Relaxed structures from a DFT study of the etch step *AlF2 + *O + HF(g) + H2O(g) → *AlF2-F + *O-H + H2O(g) (HF splitting its H-F bond over AlF2 and O, with H2O as the proton's relay) on amorphous Al2O3 with 7.2 F per nm²

They can include metastable forms, forms that only their symmetry keeps from distorting, and reference structures, such as a clean host or a free molecule. Many lattices were held, and may come from another functional. Learned potentials proposed many of the starting structures, and made any amorphous part.

A slab (36 Al, 9 F, 7 H and 53 O atoms), relaxed in r2SCAN+rVV10 with the first 52 atoms held:
105
Lattice="10.3634 0 0 -0.0736 10.699 0 0 0 27.5" pbc="T T F"
H 0.559 4.656 6
H 9.607 0.713 6.198
H 5.632 10.403 6.731
O 0.467 5.129 6.828
O 9.748 10.666 6.761
H 9.216 6.821 7.071
O 5.081 10.394 7.52
H 5.85 3.325 7.611
H 1.074 0.032 7.696
O 8.667 6.339 7.703
O 9.895 2.857 7.856
O 7.309 9.059 7.923
O 7.394 1.112 8.008
O 5.21 2.731 8.013
O 2.407 3.369 8.13
Al 9.449 4.684 8.081
Al 1.776 5.05 8.104
O 2.843 6.349 8.106
Al 8.641 10.293 8.097
O 1.708 0.529 8.281
Al 1.059 2.227 8.485
Al 5.694 1.061 8.626
O 7.882 4.029 8.639
O 9.609 8.793 8.656
Al 8.473 2.212 8.85
Al 5.698 9.097 8.78
Al 8.071 7.672 8.858
O 3.776 9.044 9.201
Al 3.864 3.176 9.336
O 0.419 4.942 9.326
O 9.387 0.712 9.424
Al 3.141 7.388 9.432
O 4.031 1.361 9.509
O 6.329 7.542 9.528
Al 2.936 10.63 9.5
O 5.972 10.427 9.972
Al 6.879 4.149 10.114
O 0.801 2.328 10.245
O 5.134 4.168 10.174
Al 10.305 8.272 10.16
O 1.593 7.613 10.329
O 9.011 7.104 10.36
O 7.605 2.534 10.503
O 2.728 4.054 10.619
Al 0.226 0.58 10.739
O 4.096 6.629 10.674
Al 0.954 4.024 10.782
O 1.936 10.629 10.955
O 7.274 5.504 11.122
Al 5.875 6.843 11.183
O 9.971 9.604 11.252
Al 4.009 4.947 11.604
Al 8.891 5.92 11.697
Al 5.896 10.105 11.682
O 10.077 4.576 11.918
Al 8.128 1.855 12.048
Al 1.997 7.231 12.037
O 9.814 1.276 12.23
O 6.342 8.399 12.205
O 7.017 0.572 12.472
O 2.474 5.618 12.534
O 5.207 5.731 12.643
O 0.315 7.426 12.661
Al 2.632 10.422 12.667
O 4.468 10.577 12.652
Al 10.086 9.133 12.902
O 2.804 8.511 12.957
O 8.049 3.244 13.125
O 2.305 1.447 13.299
O 5.233 2.536 13.315
O 8.597 5.914 13.501
O 0.972 10.149 13.542
Al 0.498 1.17 13.703
Al 9.535 4.233 13.781
Al 5.762 0.73 13.937
O 8.838 8.508 13.933
Al 3.622 2.347 14.042
Al 7.047 8.552 13.956
F 0.286 2.88 14.117
Al 6.646 3.224 14.239
Al 2.231 5.225 14.278
Al 5.077 5.998 14.374
Al 9.944 6.954 14.35
O 0.513 5.408 14.487
O 3.179 3.876 14.591
Al 2.721 8.16 14.706
O 6.585 10.04 14.71
O 6.437 7.112 14.771
O 3.418 6.54 14.859
O 9.593 0.616 14.963
F 4.275 1.053 15.043
O 6.116 4.713 15.014
O 6.831 1.723 15.075
Al 7.617 5.735 15.134
F 1.018 7.877 15.148
O 8.575 4.199 15.376
H 9.947 10.652 15.531
F 3.319 9.375 15.62
Al 7.877 0.481 15.749
F 8.91 6.756 15.842
F 8.211 9.965 16.821
Al 8.996 3.478 16.946
F 8.409 1.839 16.996
F 0.28 3.366 17.066
F 8.121 4.417 17.996

A slab (36 Al, 9 F, 7 H and 53 O atoms), relaxed in r2SCAN+rVV10 with the first 52 atoms held:
105
Lattice="10.3634 0 0 -0.0736 10.699 0 0 0 27.5" pbc="T T F"
H 0.559 4.656 6
H 9.607 0.713 6.199
H 5.632 10.403 6.731
O 0.467 5.129 6.829
O 9.748 10.666 6.761
H 9.216 6.821 7.071
O 5.081 10.394 7.52
H 5.85 3.325 7.611
H 1.074 0.032 7.696
O 8.667 6.339 7.703
O 9.895 2.857 7.856
O 7.309 9.059 7.923
O 7.394 1.112 8.008
O 5.21 2.731 8.013
O 2.407 3.369 8.13
Al 9.449 4.684 8.081
Al 1.776 5.05 8.104
O 2.843 6.349 8.106
Al 8.641 10.293 8.097
O 1.708 0.529 8.281
Al 1.059 2.227 8.485
Al 5.694 1.061 8.626
O 7.882 4.029 8.639
O 9.609 8.793 8.656
Al 8.473 2.212 8.85
Al 5.698 9.097 8.78
Al 8.071 7.672 8.858
O 3.776 9.044 9.201
Al 3.864 3.176 9.336
O 0.419 4.942 9.326
O 9.387 0.712 9.424
Al 3.141 7.388 9.432
O 4.031 1.361 9.509
O 6.329 7.542 9.528
Al 2.936 10.63 9.5
O 5.972 10.427 9.972
Al 6.879 4.149 10.114
O 0.801 2.328 10.245
O 5.134 4.168 10.174
Al 10.305 8.272 10.16
O 1.593 7.613 10.329
O 9.011 7.104 10.36
O 7.605 2.534 10.503
O 2.728 4.054 10.619
Al 0.226 0.58 10.739
O 4.096 6.629 10.674
Al 0.954 4.024 10.781
O 1.936 10.629 10.955
O 7.274 5.504 11.122
Al 5.875 6.843 11.183
O 9.971 9.604 11.252
Al 4.009 4.947 11.604
Al 8.967 5.99 11.743
Al 5.835 10.099 11.664
O 10.028 4.462 11.918
Al 1.859 7.161 12.027
Al 8.114 1.836 12.054
O 9.825 1.311 12.175
O 6.247 8.38 12.17
O 6.977 0.55 12.465
O 2.454 5.569 12.546
O 0.15 7.072 12.49
O 5.2 5.678 12.664
Al 2.56 10.359 12.651
O 4.411 10.531 12.665
O 2.726 8.43 12.912
Al 9.676 9.682 13.047
O 2.239 1.452 13.307
O 5.159 2.468 13.32
O 8.05 3.159 13.251
O 0.96 10.119 13.499
O 8.55 5.761 13.598
Al 0.455 1.136 13.718
Al 9.532 4.172 13.684
O 8.718 8.377 13.716
Al 5.666 0.658 13.942
Al 6.945 8.428 13.854
Al 3.552 2.309 14.065
Al 6.558 3.114 14.219
Al 9.916 6.937 14.196
O 9.293 0.277 14.345
F 0.141 2.771 14.321
Al 2.219 5.184 14.278
Al 5.078 5.886 14.394
O 0.479 5.295 14.527
Al 2.717 8.09 14.646
O 6.503 9.907 14.643
O 3.155 3.834 14.669
O 6.37 7.07 14.785
O 3.418 6.472 14.865
O 6.216 4.63 14.996
F 1.003 7.791 14.995
F 4.214 1.006 15.057
O 6.808 1.626 15.074
Al 7.591 5.82 15.307
Al 7.873 0.262 15.394
F 3.327 9.299 15.563
O 8.767 4.296 15.806
F 8.995 6.887 15.76
H 9.683 4.617 15.959
F 8.22 10.599 16.944
F 7.23 5.701 17.133
Al 8.057 4.201 17.526
F 6.98 2.994 17.747
F 9.359 4.445 18.492
